Relaxed structures: amorphous SiO2/HfO2 with an oxide layer of 50% Al and 50% Ti

Each slab has the added oxide between SiO2 below and HfO2 above. Learned potentials melted, quenched and relaxed it. DFT then relaxed only its middle, for up to 12 steps.

A slab (Al4Hf24O110Si24Ti4), relaxed in r2SCAN:
166
Lattice="10.5 0 0 0 10.5 0 0 0 29" pbc="T T F"
O 4.682 3.587 5.392
O 3.889 1.062 5.476
O 7.399 4.626 5.504
O 5.248 6.187 5.47
O 4.439 8.883 5.566
O 2.062 2.992 5.829
O 0.279 1.008 5.909
Si 5.783 4.693 5.887
Si 3.622 2.554 6.115
O 9.86 3.636 6.08
O 9.553 6.292 6.238
O 8.658 9.953 6.165
Si 5.192 7.603 6.264
Si 4.602 10.347 6.274
O 6.201 0.14 6.441
Si 0.587 2.57 6.401
Si 8.778 4.847 6.404
O 6.732 8.081 6.541
O 0.325 8.695 6.676
Si 10.162 10.208 6.706
Si 7.301 9.563 6.944
Si 10.303 7.266 7.33
O 5.727 4.439 7.48
O 4.367 7.405 7.635
O 3.867 2.398 7.735
O 4.069 10.345 7.819
O 1.017 6.368 7.946
O 0.714 2.523 8.016
O 8.222 4.952 7.951
O 10.142 0.188 8.26
O 7.586 9.566 8.546
Si 6.739 4.906 8.638
O 9.318 7.638 8.574
Si 4.22 1.172 8.761
Si 10.347 1.604 9.028
Si 4.479 6.776 9.108
O 8.914 2.269 9.198
O 5.975 6.163 9.257
O 3.115 5.951 9.429
O 5.595 1.424 9.517
Si 1.521 6.306 9.507
Si 8.673 8.828 9.56
O 3.041 1.127 9.88
O 7.01 3.952 9.917
O 1.141 7.7 10.258
O 4.575 7.928 10.252
O 0.65 5.283 10.396
O 8.994 10.228 10.398
O 0.538 1.099 10.513
Si 8.17 2.982 10.463
O 8.959 7.883 10.897
Si 6.056 0.993 11.028
Si 2.091 1.663 11.042
O 1.72 3.197 10.99
O 6.212 9.89 10.985
O 9.418 3.614 11.248
O 7.399 1.836 11.313
Si 0.447 4.128 11.512
Si 0.018 7.864 11.454
Si 5.181 8.721 11.525
Si 9.995 0.114 11.591
O 0.386 9.368 12.008
O 4.955 1.36 12.157
O 3.888 9.466 12.172
O 2.409 1.08 12.496
O 0.109 6.902 12.693
O 6.019 7.985 12.656
O 9.541 1.006 12.779
Si 3.858 0.398 12.922
O 7.638 5.978 12.856
O 0.594 4.167 13.078
O 4.953 4.667 13.595
O 7.48 3.276 13.725
Al 6.685 4.775 13.741
Ti 7.3 7.365 13.876
O 2.388 6.081 13.962
Hf 8.358 1.735 14.284
O 7.007 0.228 14.41
O 4.15 0.237 14.483
Hf 0.704 6.916 14.575
Al 0.816 3.696 14.721
Ti 3.602 5.011 14.692
O 8.87 8.072 14.715
O 10.265 2.318 15.111
O 2.517 3.483 15.218
O 6.897 5.869 15.155
O 5.999 8.243 15.335
Ti 5.666 10.033 15.359
O 1.871 8.284 15.515
O 0.325 5.197 15.604
O 4.163 6.007 16.122
O 7.998 1.928 16.312
Al 8.95 8.503 16.45
O 4.863 2.702 16.645
O 10.423 7.532 16.718
Hf 6.174 6.703 16.801
Hf 10.008 1.648 17.042
O 5.883 0.148 17.072
Al 6.394 1.873 17.142
Si 1.426 8.262 17.068
Ti 3.094 2.849 17.162
O 9.417 10.089 17.16
O 1.658 1.606 17.416
O 7.667 7.878 17.459
O 10.213 3.5 17.738
O 2.317 4.479 17.676
Hf 0.285 5.42 17.712
O 8.666 5.437 17.886
O 1.837 9.555 17.881
O 5.534 5.159 18.009
O 1.827 6.97 18.007
O 4.751 7.79 18.057
Hf 3.615 6.052 18.172
O 6.834 2.699 18.648
O 9.152 1.621 18.894
O 3.67 2.392 18.946
Hf 2.226 0.541 19.137
O 9.743 8.153 19.145
Hf 8.756 3.614 19.28
Hf 9.112 10.019 19.284
Hf 8.466 6.725 19.45
Hf 5.614 9.059 19.432
Hf 5.324 3.764 19.461
O 10.246 5.207 19.771
O 3.875 10.188 19.84
O 7.171 10.291 19.821
O 0.421 0.13 19.922
O 3.848 5.163 19.915
O 6.786 7.555 19.899
O 7.249 4.853 19.993
O 1.942 3.761 21.548
O 5.441 3.761 21.547
O 1.952 9.011 21.544
O 5.453 9.011 21.548
O 8.947 9.013 21.544
O 8.936 3.763 21.55
O 1.944 1.041 21.738
O 5.446 1.039 21.744
O 8.945 1.043 21.741
O 1.946 6.29 21.742
O 5.448 6.29 21.744
O 8.947 6.291 21.743
Hf 0.195 5.177 22.03
Hf 3.696 5.177 22.028
Hf 7.195 5.176 22.032
Hf 0.194 10.428 22.023
Hf 3.695 10.427 22.027
Hf 7.196 10.426 22.031
Hf 1.942 2.512 23.131
Hf 5.442 2.514 23.133
Hf 8.942 2.513 23.134
Hf 1.949 7.765 23.13
Hf 5.45 7.764 23.134
Hf 8.949 7.764 23.131
O 0.187 3.808 23.504
O 3.691 3.811 23.505
O 7.185 3.808 23.508
O 0.198 9.06 23.497
O 3.7 9.062 23.505
O 7.201 9.06 23.507
O 0.194 1.365 23.555
O 3.69 1.369 23.553
O 7.194 1.366 23.558
O 0.199 6.618 23.558
O 3.697 6.62 23.553
O 7.199 6.616 23.559

A slab (Al4Hf24O110Si24Ti4), relaxed in r2SCAN:
166
Lattice="10.5 0 0 0 10.5 0 0 0 28" pbc="T T F"
O 6.337 0.711 5.148
O 6.951 3.549 5.078
O 4.456 2.57 5.449
O 8.089 6.135 5.404
O 9.718 8.455 5.46
Si 6.037 2.273 5.589
O 7.079 8.586 5.63
O 1.895 8.942 5.612
O 0.237 0.528 5.755
Si 8.378 7.651 5.996
O 2.039 2.406 6.085
Si 7.242 4.876 6.05
O 3.613 6.975 6.139
Si 0.393 9.435 6.054
O 4.548 9.423 6.119
Si 6.135 9.835 6.069
O 5.799 5.492 6.444
Si 3.227 8.515 6.467
O 9.952 2.892 6.576
Si 0.662 1.818 6.661
Si 3.451 2.865 6.704
O 3.433 4.455 6.986
Si 4.321 5.8 7.01
O 6.229 2.314 7.187
O 8.01 4.345 7.395
O 8.595 7.397 7.583
O 6.647 10.227 7.567
O 0.296 9.447 7.667
Si 8.977 3.139 7.859
O 2.76 8.645 8.041
O 3.767 2.085 8.121
Si 6.831 1.205 8.188
O 0.946 1.65 8.272
O 8.358 1.677 8.29
O 4.397 6.359 8.506
Si 1.286 8.733 8.729
O 0.512 7.299 8.905
Si 9.351 7.382 8.976
O 9.835 3.437 9.225
O 5.894 1.205 9.495
Si 4.35 1.713 9.608
Si 0.715 2.615 9.558
O 1.803 3.78 9.837
O 8.797 6.104 9.838
O 8.808 8.701 9.772
Si 4.33 6.353 10.12
O 1.332 9.479 10.149
O 3.327 0.603 10.152
O 2.76 6.163 10.457
O 5.282 5.191 10.722
O 0.859 1.553 10.784
O 4.456 2.823 10.775
O 4.859 7.707 10.831
Si 1.919 0.301 10.879
Si 1.864 4.934 10.997
O 0.348 5.414 11.284
Si 9.36 5.938 11.337
Si 8.554 8.84 11.358
Si 5.464 3.826 11.56
O 7.007 3.374 11.654
O 7.037 8.654 11.893
O 9.37 7.498 11.976
O 9.263 10.098 11.979
Si 5.59 7.955 12.273
O 2.192 0.022 12.442
O 2.469 4.448 12.365
O 8.468 5.423 12.589
Ti 8.198 3.327 13.111
O 5.887 6.574 13.094
O 4.999 3.906 13.167
O 4.683 8.797 13.272
O 8.263 1.632 13.375
O 10.042 3.554 13.393
Al 8.972 6.877 13.726
O 3.278 2.061 13.824
Al 3.178 3.815 13.761
Hf 9.511 0.088 13.887
Si 2.231 0.815 13.863
O 0.695 1.04 14.293
O 9.847 8.459 14.283
O 10.4 5.936 14.426
O 5.652 0.487 14.483
O 7.174 3.787 14.742
Si 0.171 4.297 14.661
Al 4.558 9.672 14.727
Hf 6.025 5.621 14.787
Hf 5.457 2.281 14.93
O 1.754 4.015 14.919
O 2.218 7.436 14.97
O 2.926 10.389 15.004
O 7.8 6.763 15.052
Al 0.528 7.473 15.135
O 8.313 0.067 15.4
O 4.183 4.051 15.379
O 9.878 3.841 16.012
O 4.8 6.487 16.067
O 4.408 9.158 16.466
O 4.29 1.743 16.559
O 6.719 2.172 16.68
Ti 2.864 3.723 16.718
Hf 3.09 7.324 16.686
O 10.379 7.389 16.794
O 6.864 5.377 16.861
O 6.935 8.864 16.883
O 1.944 2.04 16.959
Hf 8.12 3.717 16.992
Ti 2.979 0.254 17.093
O 2.148 5.431 17.108
Hf 8.202 7.236 17.121
O 2.07 9.1 17.126
Hf 8.246 0.113 17.278
O 10.276 0.193 17.279
O 8.94 2.159 17.999
O 9.225 5.434 18.014
O 4.205 3.875 18.099
O 8.942 8.835 18.224
Hf 0.401 1.896 18.294
Hf 5.43 2.026 18.281
Hf 5.45 5.564 18.341
Hf 0.421 9.003 18.305
Hf 5.493 8.97 18.263
Ti 0.523 5.556 18.35
O 4.202 0.208 18.491
O 4.281 7.267 18.497
O 6.72 0.311 18.759
O 6.714 3.737 18.807
O 1.152 3.812 18.767
O 6.838 7.152 18.791
O 1.568 0.287 18.882
O 1.347 7.172 18.87
O 0.301 2.001 20.457
O 5.55 2.001 20.463
O 0.301 5.502 20.458
O 5.551 5.501 20.464
O 0.302 9 20.459
O 5.551 9 20.463
O 2.829 1.996 20.659
O 8.076 1.996 20.659
O 2.829 5.496 20.657
O 8.077 5.497 20.658
O 2.83 8.996 20.655
O 8.079 8.995 20.659
Hf 1.717 0.246 20.942
Hf 6.966 0.245 20.948
Hf 1.716 3.746 20.942
Hf 6.965 3.746 20.947
Hf 1.716 7.246 20.941
Hf 6.965 7.246 20.947
Hf 4.301 1.995 22.048
Hf 9.554 1.995 22.043
Hf 4.301 5.495 22.047
Hf 9.553 5.496 22.044
Hf 4.301 8.994 22.046
Hf 9.554 8.994 22.045
O 0.348 0.25 22.415
O 5.597 0.248 22.42
O 0.348 3.747 22.414
O 5.597 3.748 22.422
O 0.349 7.249 22.416
O 5.597 7.249 22.421
O 3.156 0.245 22.47
O 8.408 0.245 22.471
O 3.156 3.747 22.47
O 8.408 3.746 22.47
O 3.155 7.246 22.469
O 8.408 7.245 22.472

A slab (Al4Hf24O110Si24Ti4), relaxed in r2SCAN:
166
Lattice="10.5 0 0 0 10.5 0 0 0 29" pbc="T T F"
O 7.549 8.555 5.373
O 10.416 8.448 5.51
O 9.002 6.321 5.554
O 5.518 10.246 5.717
O 6.22 2.295 5.905
Si 8.935 7.883 5.914
O 3.552 1.296 6.015
O 8.865 1.651 6.098
O 2.268 9.375 6.126
O 0.997 1.225 6.243
O 2.024 6.709 6.167
O 0.493 4.634 6.313
Si 5.123 1.172 6.395
O 8.237 4.099 6.364
Si 1.264 8.144 6.414
Si 6.49 9.203 6.452
Si 2.34 0.419 6.649
Si 7.66 2.62 6.617
Si 9.44 5.14 6.583
Si 1.809 5.321 7.033
Si 10.136 1.412 7.068
O 3.163 4.462 7.336
O 5.609 8.139 7.307
O 8.773 8.165 7.523
O 7.305 10.165 7.5
O 9.89 0.076 7.946
O 5.156 1.197 8.033
O 0.75 8.021 7.963
O 10.246 2.674 8.096
O 9.471 5.821 8.06
O 7.465 2.416 8.221
Si 8.641 9.618 8.225
O 2.434 0.303 8.259
O 1.423 5.681 8.586
O 5.323 3.706 8.733
Si 4.047 4.688 8.727
O 4.529 6.225 8.739
Si 0.167 6.698 8.759
Si 5.025 7.752 8.783
Si 6.013 2.256 8.93
O 3.753 8.69 9.2
Si 2.929 10.003 9.544
Si 10.235 2.79 9.686
O 8.459 9.336 9.801
O 6.218 7.952 9.854
O 3.275 4.437 10.13
O 9.599 4.079 10.276
O 10.321 6.664 10.345
O 3.787 0.56 10.401
O 1.532 9.759 10.363
O 6.285 2.141 10.486
O 0.283 1.619 10.55
Si 7.207 8.849 10.787
O 6.472 10.229 11.159
Si 10.26 5.296 11.266
Si 0.944 0.341 11.408
O 1.175 4.631 11.61
Si 2.813 4.948 11.637
Si 6.279 1.179 11.771
O 2.889 6.536 11.868
Si 3.679 0.273 12.019
O 7.595 8.157 12.152
O 3.773 9.207 12.204
O 10.293 10.157 12.273
O 2.162 0.871 12.361
O 9.262 5.452 12.494
O 4.884 1.192 12.588
O 3.569 4.056 12.728
O 7.432 1.671 12.765
Al 3.086 7.828 13.015
Si 0.102 9.467 13.731
O 1.576 8.71 13.753
Al 7.672 8.308 13.895
O 9.573 2.414 13.973
Si 8.001 2.25 14.156
Ti 8.585 5.291 14.201
O 9.351 8.671 14.243
Al 3.633 3.513 14.386
O 3.987 7.313 14.386
O 7.364 3.776 14.504
O 7.574 6.654 14.543
O 0.513 0.192 14.746
O 3.984 10.283 14.702
O 1.942 3.343 14.814
O 6.614 9.426 14.815
O 4.827 2.239 15.049
O 4.745 4.684 15.322
O 9.967 5.135 15.315
Ti 2.345 9.993 15.295
Ti 5.591 0.285 15.43
O 7.274 1.473 15.408
Hf 0.53 2.187 15.386
Al 5.957 3.437 15.678
Hf 4.11 6.46 16.084
O 2.172 1.125 16.276
O 2.268 5.927 16.334
O 2.566 8.72 16.465
O 9.385 2.422 16.613
Hf 0.553 5.329 16.938
O 5.572 0.035 17.293
Ti 7.98 1.821 17.444
O 6.466 3.175 17.373
O 5.367 7.562 17.362
O 1.032 3.368 17.665
O 0.306 7.215 17.74
O 8.233 10.492 17.661
O 0.539 10.451 17.938
O 7.975 7.075 17.953
Hf 7.091 8.759 17.969
O 4.342 5.143 18.106
Hf 1.998 1.496 18.244
O 9.332 4.974 18.229
Hf 1.762 8.626 18.317
O 3.808 2.179 18.752
O 2.958 10.265 18.907
Hf 5.265 3.626 19.044
O 8.763 2.004 19.144
O 3.017 7.393 19.108
Hf 4.846 6.823 19.204
Hf 4.834 0.288 19.256
Hf 10.175 3.583 19.337
Hf 9.537 6.957 19.262
Hf 9.641 10.493 19.342
O 8.485 8.847 19.55
O 5.785 8.881 19.609
O 0.76 1.786 19.826
O 6.074 1.779 19.795
O 0.574 5.341 19.871
O 6.097 5.282 19.884
O 0.468 8.761 19.864
O 9.98 0.056 21.445
O 9.976 3.564 21.445
O 9.976 7.057 21.445
O 4.729 0.058 21.453
O 4.724 3.561 21.455
O 4.725 7.058 21.454
O 2.006 0.053 21.644
O 7.254 0.055 21.645
O 2.004 3.552 21.647
O 7.251 3.557 21.65
O 2.004 7.052 21.649
O 7.253 7.055 21.65
Hf 0.894 1.802 21.929
Hf 6.141 1.805 21.938
Hf 0.89 5.303 21.932
Hf 6.139 5.307 21.94
Hf 0.893 8.802 21.929
Hf 6.142 8.806 21.938
Hf 3.476 0.052 23.036
Hf 8.73 0.054 23.03
Hf 3.474 3.552 23.039
Hf 8.729 3.556 23.032
Hf 3.476 7.052 23.039
Hf 8.73 7.054 23.033
O 4.772 1.805 23.41
O 10.024 1.808 23.399
O 4.769 5.307 23.413
O 10.022 5.308 23.406
O 4.771 8.805 23.41
O 10.024 8.804 23.401
O 2.329 1.8 23.46
O 7.584 1.805 23.46
O 2.328 5.3 23.462
O 7.582 5.305 23.463
O 2.329 8.804 23.46
O 7.583 8.807 23.461

A slab (Al4Hf24O110Si24Ti4), relaxed in r2SCAN:
166
Lattice="10.5 0 0 0 10.5 0 0 0 29" pbc="T T F"
O 6.747 2.186 5.438
O 5.884 4.93 5.351
O 7.482 9.965 5.504
O 4.007 6.961 5.636
O 6.456 7.503 5.649
O 4.28 2.982 5.801
O 2.08 8.963 5.844
O 2.395 1.121 5.92
Si 5.82 3.424 6.007
O 1.711 3.65 6.004
O 1.597 6.34 5.973
Si 5.43 6.338 6.079
Si 7.099 0.85 6.304
Si 2.645 7.499 6.325
Si 7.484 8.54 6.316
Si 2.865 2.581 6.441
O 9.919 5.189 6.423
O 8.898 7.745 6.362
Si 1.023 4.974 6.615
Si 1.762 10.338 6.675
O 0.201 0.15 7.004
O 5.765 0.5 7.204
O 8.332 1.097 7.324
Si 9.241 6.435 7.253
O 6.34 3.605 7.548
O 5.428 6.012 7.694
O 7.943 5.783 7.944
O 2.886 7.628 7.93
O 7.07 8.876 7.864
O 3.097 2.569 8.04
Si 9.657 0.679 8.134
O 2.472 10.2 8.118
O 1.308 4.886 8.217
Si 6.574 5.019 8.331
O 10.321 6.966 8.374
Si 6.027 9.979 8.454
O 10.076 2.051 8.929
Si 3.154 8.936 8.852
O 4.735 9.194 8.982
O 9.489 9.968 9.193
Si 0.561 5.851 9.296
Si 3.101 2.927 9.622
O 6.675 0.213 9.703
O 6.557 4.619 9.872
O 9.908 5.079 10.128
O 1.612 2.875 10.173
O 2.529 8.87 10.314
Si 0.249 2.13 10.426
O 3.644 4.312 10.385
O 1.531 6.507 10.368
O 3.982 2.023 10.729
Si 9.859 9.948 10.776
O 0.432 0.639 11.015
O 7.384 2.247 11.015
Si 7.141 0.65 11.159
Si 6.914 3.783 11.206
Si 1.547 7.918 11.158
O 0.038 8.559 11.221
O 10.023 2.986 11.593
Si 9.612 4.547 11.617
O 8.494 10.339 11.567
Si 4.132 3.387 11.697
O 8.049 4.624 11.968
O 5.623 3.763 12.15
O 6.033 0.271 12.264
O 2.146 7.702 12.593
O 10.324 5.459 12.745
O 3.378 3.431 13.144
Si 5.635 10.214 13.711
O 4.258 9.368 13.765
Al 2.857 6.958 13.908
Si 0.419 5.255 14.217
O 2.021 5.439 14.152
O 4.433 6.141 14.244
O 6.8 9.32 14.398
O 5.392 1 14.698
O 0.176 3.779 14.754
Ti 3.511 4.239 14.821
O 0.336 1.134 15.079
O 9.559 8.834 15.227
O 10.452 6.332 15.333
O 2.256 8.041 15.254
Al 3.664 9.107 15.357
O 5.062 3.651 15.528
Ti 5.277 6.423 15.916
O 7.257 6.664 15.922
Al 9.908 10.454 15.909
Ti 0.596 2.576 16.012
O 2.675 2.85 16.027
Hf 7.632 8.788 16.051
Hf 4.565 1.808 16.201
Ti 0.439 7.88 16.154
O 4.922 8.152 16.204
O 3.378 0.018 16.342
O 3.462 5.623 16.436
O 8.267 0.204 16.489
O 9.485 2.685 16.912
O 0.676 9.696 16.929
O 5.96 1.389 17.638
O 9.524 7.665 17.556
O 5.634 5.921 17.736
O 1.162 1.471 17.913
Hf 7.726 6.238 17.91
O 1.618 7.557 17.893
Hf 7.961 2.099 17.975
O 1.276 4.254 18.008
O 6.979 8.165 18.04
Hf 2.348 10.16 18.044
O 7.31 4.168 18.158
Hf 2.756 5.778 18.25
Al 2.357 2.792 18.524
O 3.449 1.348 18.708
O 3.754 3.923 18.729
O 8.714 0.488 18.97
O 4.046 9.399 18.962
O 9.313 6.007 19.318
Hf 0.14 7.684 19.282
Hf 5.591 4.526 19.357
Hf 5.44 7.941 19.38
Hf 5.255 0.776 19.489
Hf 10.405 1.088 19.558
O 9.246 2.822 19.571
Hf 10.435 4.39 19.557
O 4.055 6.425 19.585
O 1.009 9.694 19.753
O 6.27 2.575 19.934
O 1.279 6.108 19.962
O 6.69 6.226 19.961
O 6.37 9.714 20.039
O 1.355 2.748 20.051
O 0.083 0.948 21.607
O 5.334 0.945 21.609
O 0.079 4.435 21.617
O 5.33 4.435 21.611
O 0.081 7.934 21.606
O 5.332 7.935 21.604
O 2.608 0.938 21.797
O 7.858 0.941 21.805
O 2.604 4.434 21.811
O 7.855 4.438 21.814
O 2.604 7.932 21.795
O 7.855 7.939 21.802
Hf 1.488 2.685 22.096
Hf 6.74 2.689 22.099
Hf 1.487 6.182 22.096
Hf 6.74 6.188 22.093
Hf 1.492 9.686 22.084
Hf 6.742 9.69 22.092
Hf 4.074 0.935 23.188
Hf 9.327 0.939 23.191
Hf 4.075 4.433 23.193
Hf 9.323 4.437 23.2
Hf 4.072 7.932 23.183
Hf 9.324 7.938 23.189
O 0.116 2.685 23.57
O 2.924 2.681 23.622
O 5.364 2.687 23.568
O 8.176 2.688 23.627
O 0.114 6.19 23.567
O 2.925 6.188 23.619
O 5.363 6.186 23.56
O 8.174 6.193 23.621
O 0.115 9.69 23.551
O 2.925 9.683 23.609
O 5.363 9.686 23.555
O 8.176 9.688 23.62

A slab (Al4Hf24O110Si24Ti4), relaxed in r2SCAN:
166
Lattice="10.5 0 0 0 10.5 0 0 0 29" pbc="T T F"
O 0.84 8.941 5.308
O 9.098 7.178 5.55
O 5.346 7.885 5.627
O 3.725 9.862 5.571
O 8.989 4.465 5.812
O 6.382 10.398 5.761
O 1.665 0.791 5.875
O 8.192 1.866 5.967
O 2.261 3.598 6.039
O 4.191 5.452 6.003
O 6.791 5.821 6.027
Si 2.143 9.735 6.012
Si 9.937 8.491 6.087
Si 5.168 9.394 6.194
O 8.937 9.77 6.176
Si 8.383 5.905 6.297
Si 5.375 6.476 6.425
Si 7.77 0.373 6.475
Si 1.586 2.216 6.637
Si 9.028 3.075 6.664
O 0.037 2.566 6.843
Si 2.922 4.879 6.831
O 1.899 6.135 7.07
O 2.336 8.826 7.373
O 10.449 7.977 7.541
Si 1.474 7.513 7.849
O 5.347 9.317 7.823
O 8.534 5.994 7.922
O 2.355 1.893 8.023
O 5.153 6.781 8.022
O 7.542 0.557 8.071
O 8.458 3.424 8.162
O 3.437 4.273 8.262
Si 5.214 8.133 8.938
O 5.09 2.289 9.022
Si 8.52 4.809 9.032
Si 2.932 2.97 9.077
Si 6.476 1.2 9.278
O 1.623 7.109 9.394
O 7.059 4.891 9.702
O 6.58 8.143 9.827
O 3.952 8.118 9.904
Al 6.057 3.562 10.07
O 5.908 0.018 10.227
O 7.219 2.24 10.249
O 9.529 5.108 10.295
Si 2.534 7.774 10.549
O 2.511 2.965 10.58
O 1.861 9.193 10.882
O 4.775 4.237 11.04
Si 6.547 9.251 11.028
O 7.978 9.661 11.697
Si 3.603 3.463 11.768
O 2.595 6.768 11.822
Si 9.334 5.288 11.905
O 10.441 0.047 12.004
O 5.554 8.678 12.129
Si 1.363 9.851 12.256
O 4.228 2.169 12.458
O 0.313 5.582 12.472
O 8.32 6.479 12.525
O 8.8 3.929 12.579
Si 9 10.392 12.721
O 2.478 0.355 12.788
O 2.695 4.341 12.77
Si 1.871 5.731 12.85
O 8.539 1.374 13.131
O 1.205 8.638 13.32
Si 3.721 1.07 13.536
Si 8.226 2.846 13.621
O 6.633 2.974 13.841
Al 5.273 8.918 13.789
O 4.887 0.092 14.014
Si 7.698 6.839 13.979
O 9.169 9.585 14.116
O 1.92 6.191 14.418
O 6.86 8.185 14.388
O 3.984 8.03 14.57
O 3.108 1.953 14.743
O 6.967 5.544 14.681
Ti 2.215 8.196 14.732
Al 6.059 4.07 15.001
O 8.943 3.186 15.126
O 8.89 6.927 15.141
O 2.219 9.948 15.523
Hf 8.454 9.018 15.852
O 1.667 4.124 16.136
O 4.715 4.2 16.05
O 7.795 0.388 16.218
Hf 8.648 5.148 16.177
Al 1.386 5.812 16.204
O 1.165 7.643 16.193
Hf 3.15 2.98 16.349
O 7.07 3.667 16.487
Ti 8.109 2.042 16.735
O 4.478 0.977 16.866
Ti 2.838 10.464 17.02
O 10.229 5.78 17.12
O 7.173 8.349 17.363
O 9.61 9.03 17.537
O 2.127 1.643 17.651
O 9.463 2.295 17.827
O 7.561 5.594 17.839
O 2.134 6.198 17.897
O 4.253 9.201 17.919
O 6.628 2.018 18.248
Hf 5.909 4.111 18.162
Hf 0.585 7.687 18.159
O 1.751 9.42 18.261
Ti 5.412 0.645 18.392
O 4.838 5.862 18.394
O 4.047 3.343 18.513
Hf 5.638 7.724 18.471
Hf 8.28 9.047 19.21
O 6.349 9.83 19.264
Hf 2.659 2.289 19.536
Hf 3.066 5.85 19.549
O 9.516 7.355 19.498
O 3.974 0.672 19.687
Hf 8.414 5.612 19.702
Hf 3.108 9.184 19.7
O 8.79 0.369 19.755
Hf 9.734 2.04 19.813
O 9.515 4.044 19.953
O 6.691 4.325 20.01
O 6.97 7.444 19.989
O 1.692 7.547 20.03
O 4.221 7.609 20.027
O 1.086 1.059 20.076
O 1.937 4.124 20.062
O 2.765 2.346 21.715
O 8.013 2.357 21.707
O 8.017 5.843 21.706
O 2.767 5.852 21.713
O 2.763 9.348 21.714
O 8.011 9.345 21.706
O 0.239 2.35 21.901
O 5.487 2.35 21.901
O 5.49 5.849 21.899
O 0.242 5.851 21.906
O 0.237 9.35 21.901
O 5.485 9.35 21.902
Hf 1.356 0.6 22.197
Hf 6.603 0.6 22.189
Hf 1.359 4.099 22.197
Hf 6.61 4.099 22.192
Hf 1.358 7.601 22.199
Hf 6.605 7.6 22.189
Hf 4.024 2.348 23.297
Hf 9.271 2.349 23.291
Hf 4.027 5.848 23.295
Hf 9.271 5.847 23.293
Hf 4.021 9.348 23.298
Hf 9.27 9.348 23.29
O 2.73 0.598 23.669
O 5.173 0.599 23.721
O 7.98 0.601 23.655
O 10.42 0.599 23.719
O 2.735 4.101 23.667
O 5.177 4.098 23.72
O 7.982 4.101 23.668
O 10.424 4.097 23.721
O 2.733 7.601 23.67
O 5.175 7.598 23.718
O 7.981 7.596 23.659
O 10.421 7.601 23.722
